Relaxed structures from a DFT study of Cr on Ga's site at the threading edge (a-type) dislocation in GaN (P63mc)

They can include metastable forms and reference structures, such as a clean host or a free molecule. Learned potentials proposed many of the starting structures, and made any amorphous part.

The defect in the dipole's cell (CrGa339N340, charge -1, net moment 2 μB), relaxed in r2SCAN:
680
Lattice="27.1054 0 -0.0001 1.511 27.6512 -0.0001 0 0 10.3674" pbc="T T T"
Ga 16.19 1.603 -0.001
Ga 12.818 1.77 0.001
Ga 26.244 1.753 -0.001
Ga 2.554 1.94 0
Ga 9.423 1.952 0.001
Ga 4.12 4.737 0.001
Ga 7.865 4.755 0.003
Ga 17.975 9.81 -0.001
Ga 24.162 9.85 -0.001
Ga 14.909 9.94 0.001
Ga 27.193 10.04 0
Ga 11.896 10.13 0.002
Ga 16.491 12.687 -0.001
Ga 13.501 12.896 0
Ga 10.527 13.123 0.002
Ga 4.451 13.263 0
Ga 7.514 13.284 0.001
Ga 12.077 15.862 0.003
Ga 2.898 15.971 0.001
Ga 9.046 16.012 0.004
Ga 5.97 16.053 0.003
Ga 13.683 18.608 0.002
Ga 1.287 18.685 -0.001
Ga 10.614 18.747 0.005
Ga 4.385 18.795 0.003
Ga 7.505 18.815 0.004
Ga 15.439 21.311 0.009
Ga 26.633 21.365 0.003
Ga 2.704 21.498 0.001
Ga 9.101 21.547 0.003
Ga 12.284 21.457 0.004
Ga 5.903 21.562 0.002
Ga 21.01 23.638 0.004
Ga 17.498 23.901 0.003
Ga 14.118 24.095 0.002
Ga 27.97 24.121 -0.001
Ga 10.795 24.238 0.002
Ga 4.206 24.254 0
Ga 7.504 24.293 0.001
Ga 15.932 26.664 0.003
Ga 26.141 26.664 0
Ga 12.545 26.848 0.002
Ga 2.447 26.852 0.001
Ga 5.835 27.002 0
Ga 9.171 27 0.001
N 22.487 18.113 1.833
N 17.976 9.814 1.945
N 21.076 9.777 1.942
N 24.168 9.856 1.942
N 14.905 9.951 1.948
N 27.21 10.05 1.943
N 11.877 10.143 1.947
N 3.034 10.374 1.925
N 8.941 10.417 1.927
N 5.987 10.649 1.903
N 19.525 12.56 1.931
N 22.572 12.58 1.929
N 16.5 12.7 1.941
N 25.583 12.77 1.936
N 13.507 12.913 1.945
N 1.436 13.064 1.936
N 10.531 13.134 1.941
N 4.438 13.291 1.931
N 7.525 13.312 1.933
N 21.037 15.29 1.899
N 18.04 15.423 1.93
N 24.026 15.463 1.925
N 15.078 15.683 1.942
N 26.976 15.78 1.936
N 12.083 15.878 1.945
N 2.888 15.988 1.939
N 9.055 16.03 1.943
N 5.97 16.067 1.942
N 19.566 18.097 1.902
N 16.681 18.441 1.929
N 25.375 18.499 1.921
N 13.672 18.623 1.946
N 1.294 18.696 1.94
N 4.387 18.802 1.946
N 7.508 18.822 1.949
N 10.615 18.758 1.949
N 18.531 21.16 1.944
N 23.513 21.174 1.924
N 19.519 1.524 1.964
N 16.191 1.583 1.966
N 22.854 1.569 1.965
N 12.814 1.749 1.966
N 26.249 1.727 1.964
N 2.559 1.915 1.968
N 9.418 1.931 1.969
N 5.992 2.094 1.975
N 17.881 4.274 1.96
N 21.162 4.26 1.96
N 24.468 4.332 1.961
N 14.587 4.369 1.962
N 0.727 4.495 1.964
N 11.241 4.536 1.966
N 4.166 4.71 1.973
N 7.816 4.729 1.974
N 19.523 7.007 1.953
N 22.73 7.028 1.953
N 16.323 7.072 1.955
N 25.952 7.141 1.954
N 13.12 7.21 1.957
N 2.09 7.359 1.953
N 9.891 7.413 1.955
N 5.211 7.796 1.953
N 6.779 7.807 1.954
N 15.444 21.311 1.964
N 26.62 21.351 1.956
N 2.7 21.491 1.953
N 9.103 21.544 1.956
N 12.288 21.456 1.957
N 5.904 21.557 1.955
N 21.03 23.62 1.979
N 17.488 23.889 1.97
N 24.573 23.899 1.963
N 14.114 24.073 1.964
N 27.972 24.091 1.96
N 4.206 24.233 1.961
N 10.796 24.221 1.963
N 7.504 24.277 1.962
N 19.347 26.45 1.97
N 22.713 26.45 1.969
N 15.93 26.64 1.968
N 26.144 26.636 1.965
N 2.447 26.821 1.964
N 12.544 26.823 1.966
N 5.831 26.976 1.967
N 9.174 26.977 1.968
Ga 19.895 19.94 2.418
Ga 22.133 19.967 2.399
Ga 21.029 17.095 2.541
Ga 17.849 0.659 2.591
Ga 21.189 0.658 2.59
Ga 14.469 0.825 2.594
Ga 24.583 0.82 2.592
Ga 0.887 1.004 2.594
Ga 11.081 1.008 2.596
Ga 4.307 1.177 2.592
Ga 7.678 1.179 2.593
Ga 16.217 3.431 2.592
Ga 19.518 3.371 2.592
Ga 22.826 3.416 2.591
Ga 12.881 3.588 2.594
Ga 26.181 3.564 2.593
Ga 2.48 3.754 2.597
Ga 9.497 3.772 2.598
Ga 5.993 3.971 2.599
Ga 17.908 6.118 2.592
Ga 21.132 6.103 2.592
Ga 14.687 6.214 2.593
Ga 24.369 6.173 2.591
Ga 0.525 6.331 2.591
Ga 11.449 6.377 2.593
Ga 3.816 6.532 2.593
Ga 8.174 6.554 2.595
Ga 19.518 8.847 2.593
Ga 16.402 8.915 2.595
Ga 22.647 8.867 2.592
Ga 25.754 8.979 2.594
Ga 13.324 9.055 2.597
Ga 1.698 9.185 2.597
Ga 10.291 9.246 2.599
Ga 4.61 9.553 2.591
Ga 7.377 9.57 2.592
Ga 21.055 11.61 2.588
Ga 17.979 11.651 2.591
Ga 24.128 11.69 2.589
Ga 14.944 11.798 2.595
Ga 27.151 11.894 2.591
Ga 11.947 11.997 2.594
Ga 3.006 12.196 2.592
Ga 8.973 12.239 2.594
Ga 5.987 12.405 2.594
Ga 19.51 14.384 2.581
Ga 22.569 14.401 2.58
Ga 16.496 14.539 2.59
Ga 25.584 14.605 2.587
Ga 13.524 14.766 2.592
Ga 1.438 14.898 2.59
Ga 10.529 14.967 2.595
Ga 4.447 15.096 2.595
Ga 7.507 15.118 2.596
Ga 18.05 17.253 2.576
Ga 24.016 17.295 2.555
Ga 15.128 17.535 2.586
Ga 26.94 17.62 2.584
Ga 12.11 17.718 2.594
Ga 2.865 17.812 2.593
Ga 5.953 17.888 2.595
Ga 9.05 17.854 2.596
Ga 16.945 20.262 2.594
Ga 25.114 20.312 2.588
Ga 1.142 20.519 2.592
Ga 13.83 20.454 2.596
Ga 4.318 20.629 2.593
Ga 10.677 20.589 2.594
Ga 7.502 20.651 2.594
Ga 19.132 22.896 2.591
Ga 22.915 22.918 2.581
Ga 15.742 23.122 2.589
Ga 26.331 23.16 2.585
Ga 2.571 23.317 2.588
Ga 12.42 23.284 2.591
Ga 5.866 23.389 2.591
Ga 9.139 23.377 2.592
Ga 21.028 25.52 2.585
Ga 17.59 25.713 2.594
Ga 24.474 25.723 2.591
Ga 14.196 25.9 2.595
Ga 27.889 25.916 2.592
Ga 4.169 26.069 2.592
Ga 7.504 26.118 2.592
Ga 10.831 26.058 2.593
N 17.911 6.122 4.546
N 21.126 6.109 4.545
N 14.71 6.214 4.546
N 24.346 6.178 4.544
N 0.445 6.323 4.541
N 11.533 6.364 4.543
N 3.56 6.491 4.522
N 8.437 6.512 4.524
N 19.515 8.84 4.537
N 16.403 8.903 4.538
N 22.641 8.86 4.536
N 13.34 9.039 4.539
N 25.739 8.966 4.535
N 1.661 9.165 4.532
N 10.332 9.222 4.535
N 4.538 9.537 4.503
N 7.452 9.554 4.505
N 17.968 11.63 4.53
N 21.055 11.593 4.527
N 24.139 11.671 4.528
N 14.937 11.78 4.536
N 27.158 11.878 4.531
N 11.941 11.975 4.538
N 3.003 12.19 4.524
N 8.978 12.232 4.527
N 5.989 12.369 4.514
N 19.5 14.35 4.513
N 22.587 14.369 4.511
N 16.491 14.525 4.529
N 25.593 14.594 4.524
N 13.514 14.744 4.537
N 1.446 14.885 4.529
N 10.521 14.954 4.536
N 4.454 15.079 4.529
N 7.5 15.1 4.531
N 21.04 17.013 4.457
N 18.08 17.247 4.506
N 23.997 17.289 4.484
N 15.142 17.516 4.535
N 26.928 17.608 4.529
N 12.113 17.705 4.541
N 2.862 17.802 4.536
N 9.046 17.844 4.54
N 5.95 17.881 4.538
N 20.248 19.863 4.484
N 21.821 19.87 4.477
N 17.111 20.247 4.548
N 24.959 20.301 4.538
N 28.198 20.518 4.546
N 4.302 20.632 4.546
N 10.691 20.588 4.549
N 7.501 20.653 4.547
N 17.844 0.689 4.559
N 21.194 0.689 4.558
N 14.468 0.85 4.558
N 24.583 0.85 4.556
N 0.886 1.033 4.558
N 11.081 1.032 4.56
N 4.311 1.21 4.563
N 7.672 1.21 4.564
N 16.217 3.449 4.554
N 19.518 3.389 4.553
N 22.826 3.437 4.553
N 12.888 3.603 4.555
N 26.174 3.584 4.553
N 2.467 3.769 4.561
N 9.511 3.783 4.563
N 5.994 4.031 4.574
N 13.884 20.449 4.552
N 19.201 22.937 4.562
N 22.865 22.952 4.554
N 15.769 23.134 4.557
N 26.308 23.175 4.551
N 2.563 23.333 4.551
N 12.427 23.297 4.555
N 5.863 23.403 4.552
N 9.139 23.389 4.553
N 21.03 25.568 4.564
N 17.597 25.737 4.562
N 24.469 25.75 4.558
N 14.199 25.923 4.559
N 27.886 25.943 4.556
N 4.171 26.096 4.557
N 7.503 26.139 4.557
N 10.827 26.083 4.559
Ga 4.883 7.714 5.088
Ga 7.11 7.73 5.089
Ga 22.412 18.12 5.139
Ga 19.518 1.543 5.182
Ga 16.189 1.605 5.184
Ga 22.855 1.595 5.182
Ga 12.819 1.768 5.185
Ga 26.243 1.752 5.184
Ga 2.553 1.937 5.184
Ga 9.425 1.949 5.185
Ga 5.993 2.125 5.182
Ga 17.881 4.287 5.182
Ga 21.159 4.275 5.181
Ga 24.46 4.35 5.18
Ga 14.593 4.382 5.181
Ga 0.706 4.508 5.178
Ga 11.263 4.545 5.179
Ga 4.119 4.736 5.185
Ga 7.866 4.754 5.186
Ga 19.521 7.012 5.181
Ga 22.716 7.034 5.18
Ga 16.335 7.074 5.182
Ga 25.906 7.144 5.179
Ga 13.168 7.209 5.18
Ga 1.943 7.351 5.18
Ga 10.043 7.401 5.182
Ga 17.974 9.81 5.183
Ga 21.072 9.775 5.182
Ga 14.911 9.945 5.184
Ga 24.162 9.851 5.183
Ga 27.192 10.044 5.183
Ga 11.896 10.131 5.186
Ga 3.011 10.374 5.18
Ga 8.969 10.415 5.181
Ga 5.989 10.574 5.17
Ga 19.518 12.551 5.18
Ga 22.577 12.569 5.179
Ga 16.497 12.697 5.182
Ga 25.586 12.765 5.18
Ga 13.502 12.898 5.184
Ga 1.442 13.057 5.182
Ga 10.528 13.124 5.186
Ga 4.451 13.264 5.184
Ga 7.514 13.285 5.185
Ga 21.037 15.269 5.169
Ga 18.053 15.433 5.177
Ga 24.016 15.473 5.166
Ga 15.08 15.668 5.183
Ga 26.98 15.769 5.18
Ga 12.081 15.863 5.187
Ga 2.895 15.972 5.185
Ga 9.047 16.014 5.188
Ga 5.969 16.054 5.187
Ga 19.654 18.109 5.157
Ga 16.734 18.417 5.192
Ga 25.326 18.477 5.179
Ga 13.7 18.605 5.19
Ga 1.273 18.682 5.186
Ga 10.622 18.746 5.19
Ga 4.379 18.795 5.187
Ga 7.507 18.815 5.188
Ga 18.859 21.092 5.188
Ga 23.208 21.116 5.169
Ga 15.565 21.286 5.183
Ga 26.514 21.335 5.175
Ga 12.329 21.449 5.186
Ga 2.664 21.491 5.183
Ga 9.113 21.544 5.186
Ga 5.895 21.56 5.185
Ga 21.026 23.68 5.19
Ga 17.521 23.884 5.192
Ga 24.545 23.902 5.187
Ga 14.137 24.077 5.187
Ga 27.953 24.102 5.183
Ga 4.199 24.247 5.184
Ga 10.803 24.23 5.185
Ga 7.505 24.289 5.185
Ga 19.344 26.478 5.184
Ga 22.715 26.48 5.182
Ga 15.938 26.657 5.187
Ga 26.137 26.66 5.185
Ga 2.442 26.845 5.184
Ga 12.55 26.841 5.186
Ga 5.834 26.998 5.184
Ga 9.173 26.996 5.184
N 22.492 18.114 7.038
N 19.519 1.524 7.148
N 22.854 1.569 7.149
N 12.815 1.748 7.15
N 26.248 1.726 7.148
N 17.881 4.274 7.144
N 21.162 4.26 7.143
N 24.468 4.332 7.144
N 14.587 4.369 7.146
N 0.727 4.495 7.147
N 11.241 4.536 7.149
N 19.523 7.007 7.137
N 22.73 7.028 7.137
N 16.323 7.072 7.139
N 25.952 7.141 7.138
N 13.12 7.21 7.141
N 2.09 7.359 7.136
N 9.891 7.413 7.139
N 5.21 7.796 7.137
N 6.779 7.807 7.137
N 17.976 9.815 7.129
N 21.076 9.778 7.126
N 24.168 9.856 7.126
N 14.905 9.952 7.131
N 27.21 10.05 7.126
N 11.877 10.143 7.131
N 3.034 10.374 7.109
N 8.942 10.417 7.11
N 5.987 10.649 7.086
N 19.525 12.561 7.116
N 22.573 12.58 7.113
N 16.501 12.703 7.123
N 25.583 12.77 7.119
N 13.507 12.914 7.129
N 1.436 13.064 7.12
N 10.531 13.134 7.124
N 4.438 13.291 7.115
N 7.526 13.312 7.116
N 21.038 15.292 7.092
N 18.044 15.429 7.106
N 24.028 15.466 7.098
N 15.079 15.684 7.126
N 26.978 15.78 7.12
N 12.084 15.879 7.128
N 2.889 15.988 7.123
N 9.056 16.03 7.127
N 5.97 16.067 7.125
N 19.581 18.11 7.061
N 16.69 18.441 7.126
N 25.372 18.495 7.117
N 13.677 18.622 7.13
N 1.293 18.695 7.125
N 4.387 18.801 7.13
N 7.509 18.821 7.132
N 10.617 18.758 7.132
N 18.592 21.143 7.097
N 23.48 21.157 7.089
N 15.465 21.307 7.124
N 26.612 21.35 7.115
N 2.698 21.49 7.132
N 9.106 21.543 7.137
N 12.296 21.454 7.135
N 5.904 21.557 7.136
N 14.117 24.07 7.146
N 27.971 24.089 7.142
N 4.205 24.232 7.144
N 10.797 24.219 7.146
N 7.505 24.277 7.145
N 26.143 26.635 7.149
N 2.447 26.821 7.147
N 12.545 26.822 7.149
N 16.192 1.583 7.15
N 2.559 1.915 7.151
N 9.418 1.93 7.152
N 5.992 2.094 7.158
N 4.166 4.71 7.156
N 7.816 4.729 7.158
N 21.034 23.621 7.168
N 17.492 23.881 7.154
N 24.571 23.891 7.151
N 19.348 26.449 7.156
N 22.713 26.45 7.154
N 15.931 26.638 7.151
N 5.831 26.976 7.15
N 9.175 26.976 7.151
Ga 21.037 17.105 7.724
Ga 24.008 17.291 7.746
Ga 22.152 19.929 7.723
Ga 17.849 0.658 7.776
Ga 21.189 0.657 7.775
Ga 14.469 0.823 7.778
Ga 24.582 0.819 7.776
Ga 0.887 1.004 7.777
Ga 11.081 1.007 7.779
Ga 4.307 1.177 7.775
Ga 7.678 1.178 7.776
Ga 16.218 3.431 7.776
Ga 19.518 3.371 7.776
Ga 22.826 3.415 7.775
Ga 12.881 3.587 7.777
Ga 26.181 3.563 7.776
Ga 2.48 3.754 7.781
Ga 9.498 3.772 7.782
Ga 5.993 3.971 7.782
Ga 17.908 6.118 7.776
Ga 21.132 6.103 7.775
Ga 14.687 6.214 7.776
Ga 24.369 6.173 7.775
Ga 0.525 6.331 7.775
Ga 11.449 6.377 7.776
Ga 3.816 6.532 7.777
Ga 8.174 6.554 7.779
Ga 19.518 8.848 7.776
Ga 16.402 8.916 7.778
Ga 22.647 8.867 7.776
Ga 25.754 8.979 7.778
Ga 13.324 9.056 7.78
Ga 1.698 9.185 7.78
Ga 10.291 9.246 7.782
Ga 4.61 9.553 7.775
Ga 7.377 9.57 7.775
Ga 21.055 11.611 7.771
Ga 17.979 11.652 7.775
Ga 24.129 11.69 7.773
Ga 14.945 11.799 7.777
Ga 27.151 11.893 7.774
Ga 11.947 11.997 7.778
Ga 3.006 12.196 7.776
Ga 8.973 12.24 7.778
Ga 5.988 12.405 7.777
Ga 19.509 14.386 7.764
Ga 22.574 14.402 7.761
Ga 16.5 14.543 7.773
Ga 25.583 14.605 7.766
Ga 13.525 14.767 7.777
Ga 1.438 14.897 7.774
Ga 10.53 14.968 7.778
Ga 4.447 15.096 7.779
Ga 7.507 15.118 7.78
Ga 18.072 17.261 7.773
Ga 15.132 17.536 7.779
Ga 26.941 17.619 7.772
Ga 12.113 17.718 7.779
Ga 2.865 17.812 7.777
Ga 5.954 17.889 7.778
Ga 9.051 17.854 7.779
Ga 19.89 19.922 7.828
Ga 16.967 20.271 7.781
Ga 25.11 20.32 7.763
Ga 1.138 20.522 7.766
Ga 13.841 20.457 7.771
Ga 4.318 20.63 7.772
Ga 10.681 20.589 7.774
Ga 7.503 20.651 7.775
Ga 19.136 22.882 7.788
Ga 22.914 22.897 7.774
Ga 15.742 23.117 7.773
Ga 26.333 23.156 7.767
Ga 2.571 23.316 7.771
Ga 12.421 23.282 7.774
Ga 5.867 23.389 7.774
Ga 9.139 23.376 7.775
Ga 21.03 25.516 7.775
Ga 17.591 25.708 7.777
Ga 24.472 25.718 7.772
Ga 14.197 25.899 7.776
Ga 27.889 25.915 7.773
Ga 4.169 26.069 7.774
Ga 7.504 26.118 7.775
Ga 10.831 26.058 7.776
N 22.511 19.701 9.634
N 17.846 0.684 9.744
N 21.192 0.684 9.743
N 14.466 0.855 9.741
N 24.584 0.853 9.739
N 0.888 1.039 9.741
N 11.079 1.038 9.743
N 4.312 1.213 9.746
N 7.671 1.213 9.747
N 16.218 3.448 9.738
N 19.518 3.388 9.737
N 22.825 3.435 9.736
N 12.887 3.605 9.738
N 26.174 3.585 9.737
N 2.468 3.771 9.745
N 9.51 3.785 9.746
N 17.912 6.122 9.73
N 21.126 6.108 9.729
N 14.71 6.213 9.729
N 24.345 6.178 9.728
N 0.445 6.323 9.725
N 11.533 6.364 9.727
N 3.56 6.491 9.706
N 8.436 6.512 9.707
N 19.515 8.839 9.721
N 16.404 8.903 9.722
N 22.641 8.859 9.72
N 13.339 9.036 9.722
N 25.739 8.965 9.718
N 1.662 9.163 9.715
N 10.332 9.221 9.719
N 4.538 9.537 9.687
N 7.452 9.554 9.688
N 17.97 11.631 9.714
N 21.054 11.592 9.71
N 24.138 11.67 9.712
N 14.932 11.772 9.719
N 27.162 11.872 9.714
N 11.94 11.973 9.721
N 3.005 12.188 9.707
N 8.978 12.231 9.71
N 5.989 12.368 9.697
N 19.503 14.358 9.697
N 22.584 14.368 9.693
N 16.476 14.504 9.711
N 25.605 14.578 9.705
N 13.508 14.74 9.721
N 1.45 14.883 9.713
N 10.518 14.952 9.719
N 4.456 15.077 9.713
N 7.499 15.098 9.714
N 21.067 17.063 9.663
N 18.04 17.194 9.696
N 24.03 17.236 9.69
N 15.118 17.509 9.721
N 26.941 17.604 9.713
N 12.1 17.702 9.724
N 2.87 17.798 9.719
N 9.041 17.842 9.723
N 5.952 17.879 9.721
N 19.677 19.811 9.677
N 16.877 20.279 9.722
N 25.18 20.342 9.709
N 1.165 20.522 9.722
N 13.801 20.454 9.728
N 4.324 20.631 9.727
N 10.664 20.588 9.729
N 7.499 20.652 9.729
N 22.904 22.924 9.745
N 15.734 23.153 9.744
N 26.34 23.195 9.737
N 2.575 23.34 9.735
N 12.413 23.304 9.739
N 5.866 23.406 9.735
N 9.134 23.392 9.737
N 17.587 25.75 9.744
N 24.474 25.756 9.74
N 14.19 25.936 9.741
N 27.894 25.957 9.738
N 4.174 26.102 9.74
N 7.503 26.142 9.74
N 10.823 26.088 9.742
N 5.994 4.032 9.758
N 19.146 22.941 9.754
N 21.031 25.544 9.753
Ga 4.884 7.714 10.271
Ga 7.11 7.73 10.273
Ga 21.04 15.286 10.347
Ga 19.602 18.124 10.347
Cr 22.489 18.132 10.296
Ga 16.718 18.43 10.347
Ga 25.349 18.502 10.347
Ga 19.518 1.541 10.366
Ga 22.854 1.593 10.366
Ga 5.993 2.127 10.365
Ga 17.882 4.286 10.365
Ga 21.159 4.274 10.365
Ga 24.46 4.349 10.364
Ga 14.594 4.381 10.364
Ga 0.706 4.508 10.362
Ga 11.262 4.545 10.363
Ga 19.521 7.011 10.365
Ga 22.716 7.033 10.364
Ga 16.335 7.073 10.365
Ga 25.906 7.143 10.363
Ga 13.167 7.207 10.364
Ga 1.943 7.35 10.364
Ga 10.042 7.401 10.365
Ga 21.071 9.774 10.366
Ga 3.011 10.373 10.363
Ga 8.968 10.415 10.365
Ga 5.989 10.573 10.353
Ga 19.521 12.554 10.362
Ga 22.574 12.568 10.362
Ga 25.592 12.755 10.364
Ga 1.443 13.055 10.365
Ga 18.034 15.411 10.363
Ga 24.029 15.434 10.365
Ga 15.076 15.666 10.363
Ga 26.982 15.767 10.362
Ga 18.611 21.096 10.359
Ga 23.469 21.128 10.354
Ga 24.564 23.914 10.365
Ga 19.343 26.47 10.365
Ga 22.713 26.472 10.365
